Relaxed surfaces of Bi4InTe7 (P-3m1)

Miller indices refer to the conventional cell with roughly a = 4.4 Å, c = 24.7 Å. A slab's termination, or an adsorbate's site, needn't be the most stable one. Unless it was free, the lattice is the bulk crystal's, which may come from another functional.

A (0001) slab with C added as an adsorbate (Bi12CIn3Te21), relaxed in RPBE with the first 30 atoms held:
37
Lattice="0 7.5738 0 -6.5591 3.7869 0 0 0 36.3019" pbc="T T F"
Te -2.186 1.262 5.901
Te -4.373 5.049 5.901
Te 0 5.049 5.901
Bi -4.373 2.525 7.669
Bi 0 2.525 7.669
Bi -2.186 6.311 7.669
Te 0 0 9.806
Te -2.186 3.787 9.806
Te -4.373 7.574 9.806
Bi -2.186 1.262 11.875
Bi -4.373 5.049 11.875
Bi 0 5.049 11.875
Te -4.373 2.525 13.632
Te 0 2.525 13.632
Te -2.186 6.311 13.632
Te 0 0 16.449
Te -2.186 3.787 16.449
Te -4.373 7.574 16.449
Bi -2.186 1.262 18.212
Bi -4.373 5.049 18.212
Bi 0 5.049 18.212
Te -4.373 2.525 20.3
Te 0 2.525 20.3
Te -2.186 6.311 20.3
In 0 0 22.136
In -2.186 3.787 22.136
In -4.373 7.574 22.136
Te -2.186 1.262 23.971
Te -4.373 5.049 23.971
Te 0 5.049 23.971
Bi -4.467 2.579 25.939
Bi -2.186 6.202 25.939
Bi -6.464 6.366 25.939
Te -0.331 0.191 28.006
Te -2.186 3.405 28.006
Te -4.042 7.765 28.006
C -2.186 1.262 28.405

A (0001) slab with C added as an adsorbate (Bi12CIn3Te21), relaxed in RPBE with the first 30 atoms held:
37
Lattice="0 7.5738 0 -6.5591 3.7869 0 0 0 36.3019" pbc="T T F"
Te -2.186 1.262 5.901
Te -4.373 5.049 5.901
Te 0 5.049 5.901
Bi -4.373 2.525 7.669
Bi 0 2.525 7.669
Bi -2.186 6.311 7.669
Te 0 0 9.806
Te -2.186 3.787 9.806
Te -4.373 7.574 9.806
Bi -2.186 1.262 11.875
Bi -4.373 5.049 11.875
Bi 0 5.049 11.875
Te -4.373 2.525 13.632
Te 0 2.525 13.632
Te -2.186 6.311 13.632
Te 0 0 16.449
Te -2.186 3.787 16.449
Te -4.373 7.574 16.449
Bi -2.186 1.262 18.212
Bi -4.373 5.049 18.212
Bi 0 5.049 18.212
Te -4.373 2.525 20.3
Te 0 2.525 20.3
Te -2.186 6.311 20.3
In 0 0 22.136
In -2.186 3.787 22.136
In -4.373 7.574 22.136
Te -2.186 1.262 23.971
Te -4.373 5.049 23.971
Te 0 5.049 23.971
Bi -6.514 6.384 26.014
Bi -2.231 6.384 26.014
Bi -4.373 9.987 25.951
Te -4.373 7.622 27.826
C -4.373 3.614 27.892
Te -6.264 4.256 28.431
Te -2.481 4.256 28.431

A (0001) slab with C added as an adsorbate (Bi12CIn3Te21), relaxed in RPBE with the first 30 atoms held:
37
Lattice="0 7.5738 0 -6.5591 3.7869 0 0 0 36.3019" pbc="T T F"
Te -2.186 1.262 5.901
Te -4.373 5.049 5.901
Te 0 5.049 5.901
Bi -4.373 2.525 7.669
Bi 0 2.525 7.669
Bi -2.186 6.311 7.669
Te 0 0 9.806
Te -2.186 3.787 9.806
Te -4.373 7.574 9.806
Bi -2.186 1.262 11.875
Bi -4.373 5.049 11.875
Bi 0 5.049 11.875
Te -4.373 2.525 13.632
Te 0 2.525 13.632
Te -2.186 6.311 13.632
Te 0 0 16.449
Te -2.186 3.787 16.449
Te -4.373 7.574 16.449
Bi -2.186 1.262 18.212
Bi -4.373 5.049 18.212
Bi 0 5.049 18.212
Te -4.373 2.525 20.3
Te 0 2.525 20.3
Te -2.186 6.311 20.3
In 0 0 22.136
In -2.186 3.787 22.136
In -4.373 7.574 22.136
Te -2.186 1.262 23.971
Te -4.373 5.049 23.971
Te 0 5.049 23.971
Bi -6.382 6.317 25.944
Bi -4.577 9.82 26.18
Bi -1.873 6.551 26.727
C -5.423 7.962 27.367
Te -6.142 4.11 28.077
Te -0.802 4.252 28.412
Te -3.789 7.616 28.759

A (0001) slab with H added as an adsorbate (Bi12HIn3Te21), relaxed in RPBE with the first 30 atoms held:
37
Lattice="0 7.5738 0 -6.5591 3.7869 0 0 0 36.3019" pbc="T T F"
Te -2.186 1.262 5.901
Te -4.373 5.049 5.901
Te 0 5.049 5.901
Bi -4.373 2.525 7.669
Bi 0 2.525 7.669
Bi -2.186 6.311 7.669
Te 0 0 9.806
Te -2.186 3.787 9.806
Te -4.373 7.574 9.806
Bi -2.186 1.262 11.875
Bi -4.373 5.049 11.875
Bi 0 5.049 11.875
Te -4.373 2.525 13.632
Te 0 2.525 13.632
Te -2.186 6.311 13.632
Te 0 0 16.449
Te -2.186 3.787 16.449
Te -4.373 7.574 16.449
Bi -2.186 1.262 18.212
Bi -4.373 5.049 18.212
Bi 0 5.049 18.212
Te -4.373 2.525 20.3
Te 0 2.525 20.3
Te -2.186 6.311 20.3
In 0 0 22.136
In -2.186 3.787 22.136
In -4.373 7.574 22.136
Te -2.186 1.262 23.971
Te -4.373 5.049 23.971
Te 0 5.049 23.971
Bi -2.305 6.243 25.841
Bi -0.008 2.59 26.157
Bi -4.32 10.059 26.157
Te -2.16 3.826 27.878
Te -4.326 7.577 27.878
Te -6.426 3.864 28.149
H -5.123 4.616 28.913

A (0001) slab with H added as an adsorbate (Bi12HIn3Te21), relaxed in RPBE with the first 30 atoms held:
37
Lattice="0 7.5738 0 -6.5591 3.7869 0 0 0 36.3019" pbc="T T F"
Te -2.186 1.262 5.901
Te -4.373 5.049 5.901
Te 0 5.049 5.901
Bi -4.373 2.525 7.669
Bi 0 2.525 7.669
Bi -2.186 6.311 7.669
Te 0 0 9.806
Te -2.186 3.787 9.806
Te -4.373 7.574 9.806
Bi -2.186 1.262 11.875
Bi -4.373 5.049 11.875
Bi 0 5.049 11.875
Te -4.373 2.525 13.632
Te 0 2.525 13.632
Te -2.186 6.311 13.632
Te 0 0 16.449
Te -2.186 3.787 16.449
Te -4.373 7.574 16.449
Bi -2.186 1.262 18.212
Bi -4.373 5.049 18.212
Bi 0 5.049 18.212
Te -4.373 2.525 20.3
Te 0 2.525 20.3
Te -2.186 6.311 20.3
In 0 0 22.136
In -2.186 3.787 22.136
In -4.373 7.574 22.136
Te -2.186 1.262 23.971
Te -4.373 5.049 23.971
Te 0 5.049 23.971
Bi -4.208 2.43 26.04
Bi 0 2.715 26.04
Bi -2.351 6.216 26.04
Te 0 0 27.852
Te -2.186 3.787 27.906
Te -4.373 7.574 27.906
H 0 0 29.545

A (0001) slab with OH added as an adsorbate (Bi12HIn3OTe21), relaxed in RPBE with the first 30 atoms held:
38
Lattice="0 7.5738 0 -6.5591 3.7869 0 0 0 36.3019" pbc="T T F"
Te -2.186 1.262 5.901
Te -4.373 5.049 5.901
Te 0 5.049 5.901
Bi -4.373 2.525 7.669
Bi 0 2.525 7.669
Bi -2.186 6.311 7.669
Te 0 0 9.806
Te -2.186 3.787 9.806
Te -4.373 7.574 9.806
Bi -2.186 1.262 11.875
Bi -4.373 5.049 11.875
Bi 0 5.049 11.875
Te -4.373 2.525 13.632
Te 0 2.525 13.632
Te -2.186 6.311 13.632
Te 0 0 16.449
Te -2.186 3.787 16.449
Te -4.373 7.574 16.449
Bi -2.186 1.262 18.212
Bi -4.373 5.049 18.212
Bi 0 5.049 18.212
Te -4.373 2.525 20.3
Te 0 2.525 20.3
Te -2.186 6.311 20.3
In 0 0 22.136
In -2.186 3.787 22.136
In -4.373 7.574 22.136
Te -2.186 1.262 23.971
Te -4.373 5.049 23.971
Te 0 5.049 23.971
Bi -2.178 6.305 26.129
Bi -4.381 10.092 26.129
Bi 0 2.474 27.668
Te -2.63 4.048 28.095
Te 0 7.007 28.128
Te -3.929 7.835 28.095
O 0 2.311 29.793
H 0 3.205 30.179

A (0001) slab with OH added as an adsorbate (Bi12HIn3OTe21), relaxed in RPBE with the first 30 atoms held:
38
Lattice="0 7.5738 0 -6.5591 3.7869 0 0 0 36.3019" pbc="T T F"
Te -2.186 1.262 5.901
Te -4.373 5.049 5.901
Te 0 5.049 5.901
Bi -4.373 2.525 7.669
Bi 0 2.525 7.669
Bi -2.186 6.311 7.669
Te 0 0 9.806
Te -2.186 3.787 9.806
Te -4.373 7.574 9.806
Bi -2.186 1.262 11.875
Bi -4.373 5.049 11.875
Bi 0 5.049 11.875
Te -4.373 2.525 13.632
Te 0 2.525 13.632
Te -2.186 6.311 13.632
Te 0 0 16.449
Te -2.186 3.787 16.449
Te -4.373 7.574 16.449
Bi -2.186 1.262 18.212
Bi -4.373 5.049 18.212
Bi 0 5.049 18.212
Te -4.373 2.525 20.3
Te 0 2.525 20.3
Te -2.186 6.311 20.3
In 0 0 22.136
In -2.186 3.787 22.136
In -4.373 7.574 22.136
Te -2.186 1.262 23.971
Te -4.373 5.049 23.971
Te 0 5.049 23.971
Bi -4.364 10.079 26.028
Bi -6.545 6.305 26.205
Bi -2.205 6.273 26.203
Te -2.222 3.756 27.906
Te -4.389 7.6 27.903
Te -0.075 7.601 28.09
O -1.41 8.131 29.631
H -0.859 0.927 30.345
